Relaxed surfaces of SrNiO3 (Pbca)

Miller indices refer to the conventional cell with roughly a = 10.7 Å, b = 9.3 Å, c = 4.8 Å. A slab's termination, or an adsorbate's site, needn't be the most stable one. Unless it was free, the lattice is the bulk crystal's, which may come from another functional.

A (210) slab (24 Ni, 72 O and 24 Sr atoms), relaxed in r2SCAN+U:
120
Lattice="4.8296 0 0 0 21.4956 0 0 0 27.7917" pbc="T T F"
O 3.19 2.684 7.825
O 3.201 8.067 7.797
O 4.055 13.431 7.825
O 4.043 18.815 7.797
Sr 3.624 0.007 7.94
Sr 3.62 10.755 7.94
Sr 3.56 5.371 7.967
Sr 3.684 16.119 7.967
O 0.76 6.808 8.544
O 0.757 9.337 8.542
O 1.655 17.556 8.544
O 1.658 20.085 8.542
O 0.749 1.417 8.571
O 0.748 3.943 8.572
O 1.666 12.165 8.571
O 1.667 14.691 8.572
Ni 1.965 2.678 9.223
Ni 4.393 2.679 9.245
Ni 1.975 8.076 9.194
Ni 4.404 8.073 9.215
Ni 0.45 13.426 9.223
Ni 2.851 13.427 9.245
Ni 0.44 18.823 9.194
Ni 2.841 18.821 9.215
O 3.17 6.845 9.936
O 3.172 9.311 9.925
O 4.075 17.592 9.936
O 4.072 20.059 9.925
O 3.16 1.442 9.953
O 3.161 3.911 9.959
O 4.085 12.19 9.953
O 4.084 14.659 9.959
O 0.76 2.679 10.68
O 0.773 8.075 10.651
O 1.655 13.427 10.68
O 1.642 18.823 10.651
Sr 1.208 5.39 10.822
Sr 1.18 10.746 10.838
Sr 1.206 16.138 10.822
Sr 1.234 21.493 10.838
Sr 3.652 2.701 12.344
Sr 3.612 8.089 12.319
Sr 3.592 13.449 12.344
Sr 3.632 18.837 12.319
O 4.099 0.015 12.493
O 4.1 5.404 12.454
O 3.145 10.763 12.493
O 3.144 16.152 12.454
O 1.69 1.244 13.2
O 1.687 4.178 13.173
O 1.69 6.643 13.167
O 0.728 9.53 13.214
O 0.725 11.992 13.2
O 0.728 14.926 13.173
O 0.724 17.39 13.167
O 1.687 20.278 13.214
Ni 0.466 0.018 13.915
Ni 2.881 0.016 13.915
Ni 0.466 5.413 13.877
Ni 2.881 5.412 13.877
Ni 1.949 10.765 13.915
Ni 4.364 10.764 13.915
Ni 1.949 16.161 13.877
Ni 4.364 16.159 13.877
O 4.102 1.251 14.618
O 4.105 4.185 14.591
O 4.101 6.647 14.577
O 3.139 9.534 14.624
O 3.142 11.999 14.618
O 3.14 14.933 14.591
O 3.143 17.395 14.577
O 4.105 20.282 14.624
O 1.685 0.025 15.338
O 1.685 5.415 15.299
O 0.73 10.773 15.338
O 0.73 16.162 15.299
Sr 1.237 2.728 15.448
Sr 1.177 13.476 15.448
Sr 1.217 8.088 15.472
Sr 1.197 18.836 15.472
Sr 3.623 0.04 16.97
Sr 3.649 5.432 16.953
Sr 3.621 10.787 16.97
Sr 3.595 16.179 16.953
O 3.175 2.75 17.111
O 4.056 8.102 17.14
O 4.069 13.498 17.111
O 3.188 18.85 17.14
O 0.746 1.518 17.832
O 0.745 3.987 17.839
O 1.669 12.266 17.832
O 1.67 14.735 17.839
O 1.657 6.866 17.867
O 1.66 9.333 17.856
O 0.757 17.614 17.867
O 0.755 20.08 17.856
Ni 1.979 2.75 18.547
Ni 0.436 13.498 18.547
Ni 4.38 2.751 18.569
Ni 0.426 8.104 18.576
Ni 2.855 8.101 18.598
Ni 2.865 13.499 18.569
Ni 4.39 18.849 18.598
Ni 1.989 18.852 18.576
O 3.163 1.486 19.22
O 3.164 4.012 19.221
O 4.073 6.84 19.25
O 4.07 9.369 19.248
O 4.082 12.234 19.22
O 4.081 14.76 19.221
O 3.172 17.588 19.25
O 3.175 20.117 19.248
Sr 1.146 0.058 19.825
Sr 1.269 10.806 19.825
Sr 1.21 5.422 19.851
Sr 1.205 16.17 19.851
O 0.775 2.746 19.967
O 1.628 8.11 19.994
O 1.64 13.494 19.967
O 0.786 18.857 19.994

A (021) slab (32 Ni, 96 O and 32 Sr atoms), relaxed in r2SCAN+U with the first 60 atoms held:
160
Lattice="10.6922 0 0 0 13.4251 0 0 0 28.8144" pbc="T T F"
O 6.655 3.136 12.222
O 9.383 9.849 12.222
Ni 6.656 1.29 12.413
Sr 9.339 3.558 12.438
Ni 9.382 8.002 12.413
Sr 6.699 10.27 12.438
Sr 3.993 3.582 12.461
Sr 1.353 10.294 12.461
O 9.383 6.137 12.589
O 6.655 12.85 12.589
O 1.309 3.813 12.875
O 4.037 10.525 12.875
Sr 1.353 6.392 13.026
Sr 6.699 6.369 13.003
Sr 3.993 13.105 13.026
Sr 9.339 13.081 13.003
Ni 1.31 1.948 13.051
Ni 4.036 8.661 13.051
O 1.309 0.102 13.243
O 4.037 6.814 13.243
O 5.427 1.652 13.754
O 7.888 1.656 13.751
O 8.15 8.368 13.751
O 10.612 8.364 13.754
Ni 6.656 3.026 14.091
Ni 9.382 9.738 14.091
O 0.081 2.334 14.412
O 2.542 2.337 14.408
O 5.427 4.379 14.406
O 7.888 4.376 14.41
O 2.804 9.049 14.408
O 5.265 9.046 14.412
O 8.15 11.089 14.41
O 10.612 11.091 14.406
Ni 1.31 3.687 14.727
Ni 4.036 10.399 14.727
O 0.081 5.061 15.064
O 2.542 5.057 15.067
O 2.804 11.769 15.067
O 5.265 11.773 15.064
O 6.655 6.611 15.576
O 9.383 13.323 15.576
Sr 1.353 0.344 15.815
Sr 6.699 0.32 15.792
Ni 6.656 4.764 15.767
Sr 9.339 7.033 15.792
Sr 3.993 7.056 15.815
Ni 9.382 11.477 15.767
O 6.655 2.9 15.943
O 9.383 9.612 15.943
O 4.037 0.575 16.229
O 1.309 7.288 16.229
Sr 9.339 3.131 16.357
Sr 3.993 3.155 16.38
Ni 1.31 5.423 16.405
Sr 6.699 9.844 16.357
Sr 1.353 9.867 16.38
Ni 4.036 12.135 16.405
O 1.309 3.576 16.597
O 4.037 10.289 16.597
O 3.331 1.913 7.503
O 4.775 1.924 7.518
O 0.571 8.636 7.518
O 2.015 8.625 7.503
O 8.392 3.386 7.885
Ni 4.03 3.552 7.923
O 7.647 10.098 7.885
Ni 1.317 10.264 7.923
O 2.738 4.802 8.398
O 5.289 4.835 8.386
O 0.057 11.547 8.386
O 2.608 11.514 8.398
O 9.204 2.649 8.832
O 9.298 6.335 8.85
O 6.834 9.361 8.832
O 6.74 13.048 8.85
Ni 9.369 4.484 9.016
Ni 6.67 11.196 9.016
Sr 3.992 0.042 9.099
Sr 1.354 6.754 9.099
Sr 9.353 0.003 9.183
Sr 6.685 6.715 9.183
O 1.326 0.391 9.52
O 4.02 7.103 9.52
Sr 6.578 2.903 9.67
Ni 4.022 5.195 9.686
Sr 9.461 9.616 9.67
Ni 1.325 11.907 9.686
Sr 1.534 2.987 9.842
Sr 3.812 9.699 9.842
O 4.037 3.357 9.971
O 1.309 10.069 9.971
O 10.61 4.86 10.337
O 5.429 11.572 10.337
O 8.071 4.882 10.469
O 7.967 11.594 10.469
Ni 9.357 6.237 10.714
Ni 6.681 12.949 10.714
O 5.438 0.889 11.026
O 10.6 7.602 11.026
O 7.896 0.907 11.053
O 2.786 5.593 11.057
O 5.264 5.606 11.05
O 8.142 7.619 11.053
O 0.082 12.319 11.05
O 2.56 12.306 11.057
Ni 1.32 0.225 11.364
Ni 4.026 6.938 11.364
O 0.086 1.607 11.683
O 2.559 1.591 11.731
O 2.787 8.304 11.731
O 5.26 8.319 11.683
O 5.433 5.121 17.128
O 7.91 5.107 17.083
O 8.128 11.82 17.083
O 10.606 11.833 17.128
Ni 6.698 6.48 17.457
Ni 9.34 13.193 17.457
O 8.092 1.102 17.777
O 10.565 1.103 17.787
O 0.103 5.817 17.793
O 2.561 5.798 17.751
O 5.473 7.816 17.787
O 7.946 7.815 17.777
O 2.785 12.511 17.751
O 5.243 12.529 17.793
Ni 3.989 0.465 18.105
Ni 1.357 7.177 18.105
O 2.695 1.812 18.42
O 2.651 8.525 18.42
O 5.256 1.814 18.455
O 0.09 8.526 18.455
O 9.284 3.34 18.888
Sr 6.7 3.704 18.916
O 6.755 10.053 18.888
Sr 9.339 10.416 18.916
Ni 9.32 1.494 19.152
Sr 1.249 3.88 19.174
Ni 6.718 8.207 19.152
Sr 4.097 10.593 19.174
O 6.731 6.301 19.318
O 9.308 13.014 19.318
Sr 4.077 6.528 19.583
Sr 1.269 13.24 19.583
Sr 9.425 6.686 19.738
Sr 6.613 13.398 19.738
Ni 3.933 2.23 19.768
O 4.007 3.978 19.839
Ni 1.413 8.943 19.768
O 1.339 10.691 19.839
O 3.924 0.377 19.968
O 1.422 7.09 19.968
O 10.615 1.859 20.426
O 5.423 8.572 20.426
O 8.056 1.927 20.457
O 7.983 8.64 20.457
Ni 9.366 3.262 20.747
Ni 6.673 9.974 20.747
O 10.27 4.687 20.948
O 5.768 11.4 20.948

A (010) slab (16 Ni, 48 O and 16 Sr atoms), relaxed in r2SCAN+U:
80
Lattice="4.8296 0 0 0 10.6922 0 0 0 32.502" pbc="T T F"
O 0.786 4.034 7.814
O 1.629 9.38 7.814
Sr 1.203 1.36 7.945
Sr 1.212 6.706 7.945
O 3.168 2.77 8.561
O 3.171 5.295 8.563
O 4.076 8.116 8.561
O 4.074 10.641 8.563
Ni 1.986 4.033 9.235
Ni 4.388 4.032 9.211
Ni 0.429 9.379 9.235
Ni 2.857 9.378 9.211
O 0.753 2.796 9.944
O 0.749 5.265 9.949
O 1.662 8.142 9.944
O 1.665 10.611 9.949
O 3.187 4.03 10.67
O 4.058 9.376 10.67
Sr 3.6 1.35 10.844
Sr 3.644 6.696 10.844
Sr 1.198 3.995 12.34
Sr 1.217 9.341 12.34
O 0.737 1.311 12.498
O 1.678 6.657 12.498
O 3.144 0.081 13.209
O 3.145 2.544 13.218
O 4.1 5.427 13.209
O 4.099 7.89 13.218
Ni 1.954 1.31 13.923
Ni 4.369 1.31 13.921
Ni 0.461 6.656 13.923
Ni 2.875 6.656 13.921
O 0.731 0.08 14.631
O 0.732 2.542 14.629
O 1.684 5.426 14.631
O 1.683 7.888 14.629
O 3.15 1.307 15.342
O 4.094 6.653 15.342
Sr 3.606 3.993 15.475
Sr 3.638 9.339 15.475
Sr 1.192 1.353 17.027
Sr 1.223 6.699 17.027
O 0.736 4.039 17.16
O 1.679 9.385 17.16
O 3.147 2.805 17.873
O 3.146 5.266 17.871
O 4.098 8.151 17.873
O 4.099 10.613 17.871
Ni 1.954 4.036 18.581
Ni 4.369 4.036 18.579
Ni 0.46 9.382 18.581
Ni 2.876 9.382 18.579
O 0.73 2.802 19.284
O 0.73 5.265 19.293
O 1.684 8.148 19.284
O 1.685 10.612 19.293
O 3.152 4.035 20.004
O 4.093 9.381 20.004
Sr 3.613 1.351 20.162
Sr 3.632 6.697 20.162
Sr 1.186 3.997 21.658
Sr 1.229 9.343 21.658
O 0.772 1.316 21.832
O 1.643 6.662 21.832
O 3.164 0.081 22.553
O 3.167 2.55 22.558
O 4.08 5.427 22.553
O 4.077 7.896 22.558
Ni 1.973 1.315 23.291
Ni 4.401 1.314 23.267
Ni 0.442 6.661 23.291
Ni 2.844 6.66 23.267
O 0.756 0.051 23.939
O 0.753 2.576 23.941
O 1.659 5.397 23.939
O 1.662 7.923 23.941
Sr 3.617 3.987 24.557
Sr 3.627 9.333 24.557
O 3.201 1.312 24.688
O 4.044 6.658 24.688

A (201) slab (24 Ni, 72 O and 24 Sr atoms), relaxed in r2SCAN+U:
120
Lattice="9.3238 0 0 0 14.4091 0 0 0 27.2819" pbc="T T F"
O 7.856 8.218 7.544
O 0.743 11.55 7.94
O 6.609 8.718 8.05
Ni 6.935 6.988 8.531
O 7.786 5.346 8.721
Ni 2.178 10.815 8.69
O 3.014 12.369 8.694
O 1.446 8.971 8.795
Sr 8.523 10.166 9.072
Sr 1.099 13.654 9.117
O 7.388 0.728 9.362
Sr 8.454 3.008 9.439
O 1.639 4.187 9.386
Sr 0.753 6.57 9.431
O 3.661 9.906 9.547
O 5.575 6.276 9.557
Ni 2.32 2.625 9.723
O 6.409 11.733 9.688
Ni 7.055 13.462 9.673
O 3.123 0.948 9.781
O 7.705 7.245 10.287
Ni 7.009 5.511 10.405
Ni 2.278 9.102 10.42
O 1.578 10.824 10.377
O 0.907 1.693 10.526
O 6.278 3.78 10.509
O 2.985 7.36 10.54
O 8.476 12.663 10.522
Sr 5.372 8.619 10.813
Sr 3.968 12.146 10.846
Sr 5.429 1.453 11.053
Sr 3.949 5.091 11.108
O 8.455 4.698 11.325
O 6.285 13.52 11.341
O 3.068 2.747 11.423
O 0.872 8.276 11.414
Ni 7.056 11.781 11.421
Ni 2.373 0.979 11.489
O 7.758 10.074 11.49
O 1.707 13.656 11.561
Ni 7.026 3.906 12.217
O 6.313 5.614 12.155
O 3.042 9.216 12.16
O 7.745 2.173 12.254
Ni 2.319 7.511 12.266
O 5.636 10.954 12.285
O 3.788 0.202 12.421
O 1.626 5.771 12.356
Sr 0.792 10.616 12.725
Sr 8.616 14.239 12.671
Sr 8.543 6.995 12.805
Sr 0.818 3.418 12.866
O 5.614 3.09 13.125
O 1.635 1.066 13.221
O 3.767 6.7 13.154
Ni 7.026 10.137 13.211
O 7.742 11.878 13.17
O 6.303 8.431 13.256
Ni 2.382 13.756 13.289
O 3.093 12.039 13.352
O 7.755 3.989 13.93
Ni 7.044 2.271 13.993
O 1.641 7.597 14.026
O 6.297 0.553 14.061
O 3.08 4.149 14.112
Ni 2.364 5.891 14.071
O 8.429 9.328 14.127
O 0.952 12.938 14.157
Sr 5.48 12.61 14.416
Sr 3.881 9.033 14.477
Sr 3.955 1.789 14.611
Sr 5.454 5.412 14.557
O 8.449 1.417 14.861
O 6.288 10.257 14.926
O 0.974 5.074 14.997
Ni 6.981 8.517 15.016
O 3.084 13.855 15.028
O 7.704 6.812 15.122
O 1.651 10.414 15.127
Ni 2.364 12.122 15.065
O 6.368 2.371 15.721
Ni 7.035 0.639 15.793
O 3.097 5.954 15.792
O 1.623 2.508 15.941
Ni 2.394 4.247 15.86
O 5.534 7.752 15.867
O 7.73 13.281 15.859
O 3.793 11.33 15.957
Sr 0.767 0.165 16.229
Sr 8.611 10.937 16.174
Sr 8.63 3.882 16.436
Sr 0.71 7.408 16.469
O 7.646 8.668 16.742
O 3.814 3.365 16.76
O 1.616 12.248 16.773
O 5.569 14.334 16.756
O 6.24 5.204 16.905
Ni 6.94 6.926 16.862
Ni 2.348 10.517 16.877
O 3.043 8.783 16.995
O 7.785 0.67 17.501
Ni 2.393 2.566 17.608
O 1.748 4.295 17.594
Ni 6.982 13.402 17.559
O 8.323 6.122 17.735
O 0.913 9.752 17.725
Sr 3.792 13.02 17.843
O 2.726 0.891 17.92
Sr 5.415 9.458 17.85
O 6.301 11.841 17.896
Sr 5.761 2.374 18.165
Sr 3.861 5.861 18.21
O 6.108 7.057 18.486
O 7.676 3.659 18.588
Ni 6.84 5.213 18.591
O 3.124 10.682 18.561
Ni 2.273 9.04 18.751
O 1.947 7.31 19.232
O 5.405 4.478 19.342
O 3.194 7.809 19.738

A (211) slab (32 Ni, 96 O and 32 Sr atoms), relaxed in r2SCAN+U:
160
Lattice="10.5004 0 0 4.4426 13.7072 0 0 0 28.8163" pbc="T T F"
O 3.226 7.93 7.516
Ni 2.267 6.656 7.944
O 10.384 10.402 7.935
O 8.457 12.009 7.914
O 6.908 1.508 8.088
O 10.979 6.422 8.24
Ni 8.652 10.289 8.18
O 2.338 4.846 8.329
O 8.633 8.328 8.491
O 6.744 10.007 8.461
Sr 10.633 12.8 8.701
O 0.395 0.595 8.845
O 13.185 11.514 8.755
O 4.411 1.042 8.981
Ni 14.312 12.932 9.035
Ni 5.768 2.371 9.116
Sr 4.461 9.417 9.078
Sr 2.09 2.45 9.235
O 6.735 3.915 9.229
Sr 8.385 5.912 9.237
O 10.402 4.003 9.464
Ni 11.618 5.401 9.622
O 6.179 7.407 9.561
Sr 10.912 8.806 9.587
Sr 8.652 2.153 9.672
O 2.341 6.829 9.745
Ni 7.411 8.861 9.73
Sr 6.979 12.367 9.701
Sr 4.615 5.351 9.885
O 8.609 10.247 9.977
O 4.518 11.833 10.266
O 13.126 13.384 10.291
O 4.384 3.023 10.398
O 6.277 1.449 10.576
Ni 13.145 11.517 10.621
Ni 4.457 1.202 10.811
O 13.231 9.699 10.927
O 11.358 11.264 10.932
O 1.798 4.359 11.023
O 10.416 5.963 10.952
O 2.633 0.932 11.135
O 8.071 7.745 11.12
O 6.182 9.357 11.109
O 8.994 13.074 11.175
Ni 10.479 4.134 11.32
Ni 6.264 7.534 11.42
O 8.65 3.894 11.642
O 10.549 2.3 11.662
O 6.337 5.687 11.789
O 4.435 7.253 11.77
O 10.84 8.738 12.13
Ni 12.022 10.167 12.298
O 6.627 12.135 12.304
Sr 6.197 3.24 12.496
Sr 12.575 6.653 12.469
Sr 8.434 10.127 12.47
O 13.214 11.602 12.487
Ni 7.8 13.577 12.503
Sr 14.846 13.56 12.466
O 4.523 1.319 12.696
O 8.171 1.378 12.791
Sr 10.928 13.12 12.933
Ni 9.356 2.816 12.988
O 3.972 4.765 12.954
Sr 8.702 6.218 13.016
Sr 4.59 9.688 13.019
Sr 2.339 2.8 13.095
Ni 5.157 6.207 13.123
O 10.537 4.242 13.186
O 6.336 7.631 13.293
O 10.834 10.668 13.636
O 12.718 9.093 13.661
O 2.157 0.365 13.846
O 8.513 12.508 13.844
Ni 10.899 8.832 13.998
Ni 6.696 12.233 14.166
O 10.064 1.739 14.341
O 8.159 3.309 14.338
O 10.982 7.005 14.342
O 9.087 8.567 14.327
O 5.856 5.14 14.489
O 3.961 6.702 14.474
O 6.784 10.399 14.479
O 4.879 11.968 14.475
Ni 8.247 1.474 14.65
Ni 4.044 4.875 14.818
O 6.43 1.199 14.973
O 12.786 13.342 14.97
O 4.109 3.04 15.18
O 2.225 4.614 15.155
O 8.608 6.076 15.523
O 4.406 9.465 15.63
Ni 9.786 7.5 15.693
Sr 12.604 10.907 15.721
Sr 10.353 4.019 15.798
Sr 6.241 7.489 15.8
Ni 5.587 10.891 15.828
Sr 4.015 0.588 15.883
O 10.971 8.942 15.862
O 6.772 12.329 16.026
O 10.42 12.388 16.12
Ni 7.143 0.13 16.314
O 1.729 2.105 16.329
Sr 6.509 3.58 16.347
Sr 2.368 7.054 16.348
Sr 8.746 10.467 16.32
Sr 0.097 0.148 16.35
O 8.316 1.572 16.512
Ni 2.922 3.54 16.519
O 4.103 4.969 16.686
O 10.508 6.454 17.047
O 8.606 8.02 17.027
O 6.293 9.813 17.174
O 4.394 11.407 17.154
Ni 8.679 6.173 17.396
Ni 4.464 9.573 17.497
O 5.949 0.633 17.642
O 8.761 4.351 17.707
O 6.872 5.962 17.696
O 12.31 12.775 17.681
O 13.145 9.348 17.794
O 3.585 2.443 17.884
O 1.712 4.008 17.889
O 4.527 7.744 17.865
Ni 10.486 12.505 18.006
Ni 1.798 2.19 18.195
O 8.666 12.258 18.24
O 10.559 10.684 18.418
O 1.817 0.323 18.525
O 10.425 1.874 18.55
O 6.334 3.46 18.839
Sr 10.328 8.356 18.931
Sr 7.964 1.34 19.116
Ni 7.532 4.846 19.087
O 12.602 6.879 19.071
Sr 6.291 11.554 19.144
Sr 4.031 4.901 19.23
Ni 3.325 8.306 19.195
O 8.764 6.3 19.255
O 4.541 9.704 19.353
Sr 6.558 7.795 19.579
O 8.208 9.792 19.588
Sr 12.853 11.257 19.582
Sr 10.482 4.291 19.738
Ni 9.175 11.336 19.701
Ni 0.631 0.775 19.781
O 10.532 12.665 19.836
O 14.548 13.112 19.971
Sr 4.31 0.907 20.115
O 1.758 2.194 20.061
O 6.31 5.379 20.325
O 8.199 3.7 20.356
O 12.605 8.861 20.487
Ni 6.292 3.418 20.636
O 3.964 7.285 20.577
O 8.035 12.199 20.729
O 6.486 1.698 20.903
O 4.559 3.305 20.882
Ni 12.676 7.051 20.873
O 11.717 5.778 21.3

A (021) slab (32 Ni, 96 O and 32 Sr atoms), relaxed in r2SCAN+U:
160
Lattice="10.6922 0 0 0 13.4251 0 0 0 28.8183" pbc="T T F"
O 2.731 5.648 7.892
O 5.247 5.562 7.883
O 0.099 12.275 7.883
O 2.616 12.361 7.892
Ni 1.322 0.092 8.129
Ni 4.024 6.805 8.129
O 0.02 1.54 8.441
O 2.558 1.559 8.425
O 2.788 8.272 8.425
O 5.326 8.253 8.441
O 6.745 3.05 8.799
Sr 3.89 3.696 8.8
O 9.293 9.763 8.799
Sr 1.456 10.408 8.8
O 9.372 6.222 8.872
O 6.666 12.935 8.872
Ni 6.718 1.221 9.047
Ni 9.321 7.934 9.047
Sr 9.448 3.595 9.161
Sr 6.591 10.308 9.161
O 1.28 3.818 9.545
O 4.066 10.531 9.545
Sr 6.612 6.312 9.646
Sr 9.427 13.025 9.646
Ni 1.3 1.951 9.698
Sr 1.437 6.418 9.733
Ni 4.046 8.663 9.698
Sr 3.91 13.131 9.733
O 1.314 0.107 9.929
O 4.032 6.82 9.929
O 5.476 1.61 10.274
O 7.93 1.613 10.313
O 8.108 8.325 10.313
O 10.562 8.322 10.274
Ni 6.674 3.015 10.667
Ni 9.364 9.727 10.667
O 5.44 4.335 10.989
O 7.895 4.356 11.019
O 10.599 11.048 10.989
O 8.143 11.069 11.019
O 0.054 2.354 11.095
O 2.536 2.356 11.081
O 2.811 9.069 11.081
O 5.292 9.066 11.095
Ni 1.296 3.696 11.384
Ni 4.05 10.408 11.384
O 0.053 5.077 11.715
O 2.529 5.083 11.734
O 2.817 11.796 11.734
O 5.293 11.789 11.715
O 6.645 6.588 12.216
O 9.394 13.3 12.216
Ni 6.65 4.735 12.382
Ni 9.389 11.448 12.382
Sr 6.72 0.312 12.463
Sr 1.372 0.385 12.481
O 6.654 2.867 12.532
Sr 9.318 7.024 12.463
Sr 3.974 7.097 12.481
O 9.385 9.58 12.532
O 4.067 0.602 12.873
O 1.279 7.314 12.873
Sr 9.347 3.136 13.03
Sr 3.981 3.17 12.98
Sr 6.691 9.848 13.03
Sr 1.365 9.883 12.98
Ni 1.29 5.446 13.056
Ni 4.056 12.159 13.056
O 1.298 3.602 13.262
O 4.048 10.315 13.262
O 5.416 5.097 13.72
O 7.869 5.105 13.738
O 8.169 11.818 13.738
O 10.623 11.81 13.72
Ni 6.633 6.47 14.082
Ni 9.405 13.182 14.082
O 8.171 1.107 14.407
O 10.635 1.113 14.402
O 0.057 5.837 14.416
O 2.521 5.843 14.412
O 5.403 7.826 14.402
O 7.867 7.819 14.407
O 5.289 12.549 14.416
O 2.825 12.556 14.412
Ni 4.059 0.48 14.736
Ni 1.287 7.192 14.736
O 2.823 1.845 15.08
O 5.277 1.852 15.098
O 0.069 8.565 15.098
O 2.523 8.557 15.08
O 9.394 3.348 15.556
O 6.644 10.06 15.556
Ni 9.403 1.504 15.763
Sr 1.345 3.814 15.788
Sr 6.711 3.78 15.838
Ni 6.636 8.216 15.763
Sr 4.001 10.526 15.788
Sr 9.327 10.492 15.838
O 6.625 6.348 15.945
O 9.413 13.06 15.945
O 4.039 4.082 16.287
Sr 9.32 6.565 16.337
O 1.307 10.795 16.287
Sr 6.718 13.277 16.337
Ni 4.043 2.215 16.436
Sr 3.972 6.638 16.355
Ni 1.303 8.927 16.436
Sr 1.374 13.35 16.355
O 4.048 0.362 16.603
O 1.299 7.075 16.603
O 8.164 1.867 17.085
O 10.639 1.873 17.104
O 5.399 8.585 17.104
O 7.875 8.579 17.085
Ni 9.396 3.254 17.434
Ni 6.642 9.967 17.434
O 8.157 4.593 17.737
O 10.638 4.596 17.724
O 5.4 11.308 17.724
O 7.882 11.306 17.737
O 2.797 2.594 17.8
O 5.253 2.614 17.83
O 0.094 9.327 17.83
O 2.549 9.306 17.8
Ni 4.018 3.935 18.151
Ni 1.328 10.647 18.151
O 2.762 5.337 18.506
O 5.216 5.34 18.545
O 2.584 12.05 18.506
O 0.13 12.053 18.545
O 6.66 0.13 18.889
O 9.378 6.842 18.889
Sr 9.256 0.532 19.086
Ni 9.392 4.999 19.121
Sr 6.783 7.244 19.086
Ni 6.647 11.711 19.121
Sr 4.08 0.638 19.172
Sr 1.266 7.35 19.172
O 9.412 3.131 19.273
O 6.627 9.844 19.273
Sr 1.245 3.354 19.657
Sr 4.102 10.067 19.657
Ni 3.975 5.729 19.771
Ni 1.372 12.441 19.771
O 1.32 0.727 19.946
O 4.026 7.44 19.946
Sr 6.802 3.254 20.018
O 3.947 3.899 20.019
Sr 9.237 9.966 20.018
O 1.399 10.612 20.019
O 8.134 5.39 20.393
O 10.672 5.409 20.377
O 5.366 12.122 20.377
O 7.904 12.103 20.393
Ni 6.669 0.145 20.689
Ni 9.37 6.858 20.689
O 7.962 1.301 20.926
O 5.445 1.387 20.936
O 8.077 8.014 20.926
O 10.593 8.1 20.936
